Relaxed point defects in FeGa2P3O12 (C2)

Each is one defect in a periodic cell, named by the atoms that it adds and removes. Nearby atoms may have rearranged, and its site needn't be the most stable one. Unless it was free, the lattice is the bulk crystal's, which may come from another functional.

One O vacancy (Fe6Ga12O71P18), relaxed in r2SCAN+U:
107
Lattice="8.6474 4.9017 -0.0255 4.2694 -2.4508 11.1447 12.9168 -12.2542 11.1192" pbc="T T T"
O 6.029 0.539 2.254
O 10.43 3.073 2.312
Ga 6.564 1.516 3.711
Ga 2.334 -0.829 3.77
O 3.9 -1.535 4.371
O 8.142 0.877 4.353
O 5.439 -3.358 5.087
O 9.75 -0.901 5.062
P 4.296 -2.439 5.548
P 8.594 -0.003 5.526
O 11.747 -3.33 5.926
O 7.423 -5.806 5.99
O 7.458 -0.918 5.998
O 11.779 1.564 5.959
O 8.912 -3.915 6.646
O 4.717 -1.569 6.739
O 13.317 -1.555 6.713
O 9.028 0.893 6.695
Ga 10.536 -3.404 7.284
Ga 6.274 -0.895 7.389
Ga 14.88 -0.889 7.357
Ga 10.595 1.54 7.352
O 6.038 -4.1 8.021
O 14.701 -4.077 8.025
O 10.375 -1.777 8.058
O 11.044 -4.718 8.432
O 11.153 0.497 8.745
O 15.483 -6.769 8.82
O 6.824 -1.879 8.829
O 15.491 -1.851 8.793
P 10.897 -6.126 9.026
P 6.627 -3.349 9.227
P 15.296 -3.317 9.217
P 10.959 -0.95 9.212
O 7.99 -3.917 9.639
O 16.653 -3.887 9.639
O 12.261 -6.446 9.672
O 12.323 -1.491 9.652
O 9.812 -6.14 10.126
O 14.329 -8.394 10.382
O 18.619 -5.949 10.36
O 5.674 -3.472 10.423
O 14.349 -3.425 10.419
O 10.001 -1.02 10.408
Fe 8.609 -5.013 11.03
Fe 12.92 -7.426 11.122
Fe 17.226 -4.955 11.077
Fe 12.958 -2.43 11.146
Fe 8.617 0.001 11.126
Fe 4.286 -2.466 11.157
O 15.855 -10.768 11.837
O 15.835 -5.935 11.834
O 11.566 -3.456 11.825
O 15.834 -0.977 11.835
O 11.528 -8.425 11.853
O 20.216 -8.388 11.858
O 17.859 -8.76 12.542
O 13.49 -6.33 12.534
O 9.235 -3.968 12.46
O 17.825 -3.935 12.531
O 13.535 -11.236 12.579
O 13.508 -1.373 12.587
P 14.883 -10.658 13.018
P 10.527 -8.271 13.005
P 19.222 -8.247 13.019
P 14.845 -5.783 12.995
P 10.548 -3.369 12.97
P 14.878 -0.84 13.028
O 14.659 -9.193 13.428
O 10.316 -6.787 13.355
O 19.065 -6.778 13.435
O 14.661 -4.305 13.382
O 15.466 -11.403 14.228
O 19.73 -9.036 14.235
O 15.376 -6.526 14.23
O 11.087 -4.125 14.194
O 15.434 -1.63 14.222
O 11.064 -8.986 14.252
Ga 10.852 -5.817 14.809
Ga 15.22 -3.332 14.827
Ga 15.202 -8.217 14.878
Ga 19.578 -5.779 14.876
O 12.413 -6.528 15.416
O 16.776 -8.851 15.518
O 16.791 -3.974 15.481
O 21.164 -6.338 15.562
O 18.284 -10.711 16.214
O 18.345 -5.787 16.226
O 14.031 -8.211 16.295
O 22.78 -8.089 16.297
P 17.197 -9.737 16.702
P 12.819 -7.332 16.653
P 17.187 -4.879 16.657
P 21.621 -7.193 16.757
O 16.021 -10.554 17.242
O 20.494 -8.138 17.203
O 17.706 -8.838 17.835
O 13.367 -11.18 17.949
Ga 19.253 -8.205 18.528
Ga 14.885 -10.443 18.708
O 19.017 -11.445 19.125
O 23.31 -9.037 19.127
O 15.435 -11.707 19.961
P 19.57 -10.696 20.347
P 23.872 -8.264 20.329
O 16.575 -13.738 20.811
O 20.933 -11.248 20.781
